Relaxed structures: SnO on GaGeTe

In the stack, the two sheets are strained by up to about 3% to share a cell.

The stack (Ga24Ge24O24Sn24Te24), relaxed in r2SCAN+rVV10:
120
Lattice="12.0174 0 0 -4.3976 14.1511 0 0 0 28.5105" pbc="T T F"
Te 1.954 1.169 6.998
Te 5.964 1.17 6.996
Te 9.965 1.166 6.993
Te -0.148 4.703 6.993
Te 3.859 4.706 6.997
Te 7.868 4.708 6.996
Te -2.245 8.245 6.996
Te 1.757 8.241 6.993
Te 5.764 8.244 6.998
Te -0.339 11.783 6.997
Te 3.662 11.779 6.994
Te 7.669 11.783 6.998
Ga -0.067 2.359 8.259
Ga 3.948 2.362 8.259
Ga 7.957 2.366 8.259
Ga 1.838 5.896 8.259
Ga 5.852 5.899 8.259
Ga 9.862 5.903 8.259
Ga -0.25 9.44 8.259
Ga 3.742 9.435 8.259
Ga 7.757 9.438 8.259
Ga -2.355 12.975 8.259
Ga 1.655 12.979 8.259
Ga 5.647 12.974 8.259
Ge -0.073 2.355 10.689
Ge 3.934 2.351 10.687
Ge 7.939 2.355 10.688
Ge 1.832 5.892 10.687
Ge 5.837 5.889 10.686
Ge 9.843 5.893 10.688
Ge -0.269 9.43 10.687
Ge 3.735 9.431 10.687
Ge 7.742 9.427 10.687
Ge -2.369 12.964 10.687
Ge 1.636 12.968 10.687
Ge 5.64 12.968 10.688
Ge 0.01 0.006 11.489
Ge 4.014 0.004 11.491
Ge 8.018 0.008 11.488
Ge 1.917 3.544 11.489
Ge 5.918 3.543 11.489
Ge 9.925 3.544 11.487
Ge -0.187 7.081 11.486
Ge 3.819 7.083 11.486
Ge 7.822 7.081 11.485
Ge -2.29 10.617 11.488
Ge 1.715 10.62 11.488
Ge 5.722 10.622 11.485
Ga 12.015 -0.001 13.916
Ga 1.905 3.533 13.916
Ga 5.908 3.534 13.915
Ga 9.913 3.53 13.909
Ga -0.2 7.065 13.907
Ga 3.803 7.072 13.908
Ga 7.813 7.072 13.903
Ga -2.298 10.609 13.912
Ga 1.697 10.607 13.909
Ga 5.707 10.614 13.904
Ga -0.395 14.147 13.919
Ga 3.604 14.148 13.911
Te 1.989 1.187 15.191
Te 5.992 1.195 15.189
Te 9.995 1.187 15.178
Te -0.106 4.722 15.176
Te 3.898 4.737 15.182
Te 7.907 4.734 15.164
Te -2.212 8.256 15.16
Te 1.788 8.268 15.174
Te 5.794 8.275 15.151
Te -0.316 11.8 15.186
Te 3.682 11.807 15.17
Te 7.692 11.795 15.168
Sn 8.138 0.756 19.145
Sn -0.238 1.941 19.144
Sn 3.397 3.113 19.144
Sn -1.349 5.481 19.149
Sn 2.301 6.651 19.145
Sn 1.201 10.197 19.142
Sn 0.099 13.735 19.142
Sn 7.029 4.291 19.156
Sn 5.943 7.827 19.163
Sn -2.444 9.025 19.159
Sn 4.853 11.368 19.151
Sn -3.531 12.56 19.154
O 6.318 0.17 20.291
O 9.958 1.349 20.29
O 1.579 2.528 20.295
O 5.214 3.705 20.3
O 8.856 4.886 20.296
O 0.479 6.065 20.291
O 4.117 7.243 20.298
O 7.76 8.426 20.307
O -0.616 9.606 20.296
O 3.022 10.783 20.289
O 6.664 11.964 20.299
O -1.715 13.144 20.3
O 0.309 0.174 20.362
O 3.949 1.349 20.359
O 7.589 2.525 20.361
O -0.79 3.71 20.355
O 2.849 4.885 20.356
O 6.489 6.061 20.373
O -1.89 7.249 20.362
O 1.75 8.425 20.35
O 5.39 9.602 20.367
O -2.989 10.789 20.371
O 0.651 11.964 20.353
O 4.291 13.14 20.356
Sn 2.131 0.762 21.508
Sn 5.766 1.934 21.507
Sn 9.409 3.117 21.504
Sn 1.03 4.298 21.503
Sn 4.664 5.472 21.511
Sn 8.31 6.655 21.513
Sn -0.067 7.835 21.504
Sn 3.566 9.013 21.506
Sn 7.209 10.197 21.514
Sn -1.164 11.375 21.509
Sn 2.469 12.55 21.502
Sn 6.11 13.734 21.506
